Relaxed structures from a DFT study of these cases:
- solid Ru(C5F5)(C5H5) (C5F5 has SMILES Fc1c(F)c(F)[c-](F)c1F); molecular crystal, 2 formula units per primitive cell, hypothetical packing copied from the Fe analogue
- gaseous Ru(C5F5)(C5H5) (C5F5 has SMILES Fc1c(F)c(F)[c-](F)c1F); 2 formula units per primitive cell, hypothetical packing copied from the Fe analogue

They can include metastable forms, forms that only their symmetry keeps from distorting, and reference structures, such as a clean host or a free molecule. Many lattices were held, and may come from another functional.

The crystal (Ru(C5F5)(C5H5)), relaxed in rev-vdW-DF2 with the lattice free:
{"group": "P2_1/m", "cell": {"a": 6.898, "b": 10.536, "c": 6.944, "beta": 111.67}, "sites": [["C", "2e", 0.1765, 0.75, 0.0821], ["C", "2e", 0.3435, 0.25, 0.9167], ["C", "4f", 0.2173, 0.1819, 0.5744], ["C", "4f", 0.2255, 0.6398, 0.2129], ["C", "4f", 0.2954, 0.1399, 0.7858], ["C", "4f", 0.3052, 0.682, 0.4242], ["F", "2e", 0.1212, 0.75, 0.8735], ["F", "4f", 0.2215, 0.5181, 0.1484], ["F", "4f", 0.392, 0.6079, 0.5939], ["H", "2e", 0.4046, 0.25, 0.0853], ["H", "4f", 0.1661, 0.1215, 0.4376], ["H", "4f", 0.3128, 0.0417, 0.8376], ["Ru", "2e", 0.0067, 0.25, 0.7273]]}

A free molecule (10 C, 5 F, 5 H and 1 Ru atoms), relaxed in rev-vdW-DF2:
21
pbc="F F F"
H 1.851 -2.268 -0.306
H 2.005 -0.276 -2.137
H 1.658 -1.136 2.15
H 1.908 2.088 -0.813
H 1.694 1.556 1.836
F -1.863 -2.509 -0.654
F -1.691 -0.291 -2.693
F -2.077 -1.249 2.078
F -1.799 2.339 -1.219
F -2.037 1.747 1.729
C 1.846 -1.203 -0.092
C 1.928 -0.149 -1.06
C 1.744 -0.604 1.206
C 1.876 1.101 -0.36
C 1.763 0.819 1.04
C -1.745 -1.192 -0.38
C -1.663 -0.135 -1.351
C -1.847 -0.592 0.921
C -1.714 1.118 -0.65
C -1.828 0.836 0.755
Ru -0.009 0 -0.001

A free molecule (10 C, 5 F, 5 H and 1 Ru atoms), relaxed in rev-vdW-DF2:
21
pbc="F F F"
H 1.724 1.407 1.929
H 1.691 -1.301 2.029
H 1.9 2.147 -0.673
H 1.847 -2.235 -0.511
H 1.976 -0.104 -2.181
F -1.919 2.486 0.577
F -2.062 0.115 2.436
F -1.745 1.447 -2.249
F -1.977 -2.391 0.758
F -1.781 -1.567 -2.137
C 1.781 0.735 1.076
C 1.764 -0.696 1.129
C 1.874 1.127 -0.299
C 1.846 -1.19 -0.214
C 1.914 -0.063 -1.096
C -1.775 1.192 0.219
C -1.843 0.063 1.104
C -1.692 0.697 -1.127
C -1.803 -1.13 0.305
C -1.709 -0.738 -1.074
Ru -0.011 0 -0.001
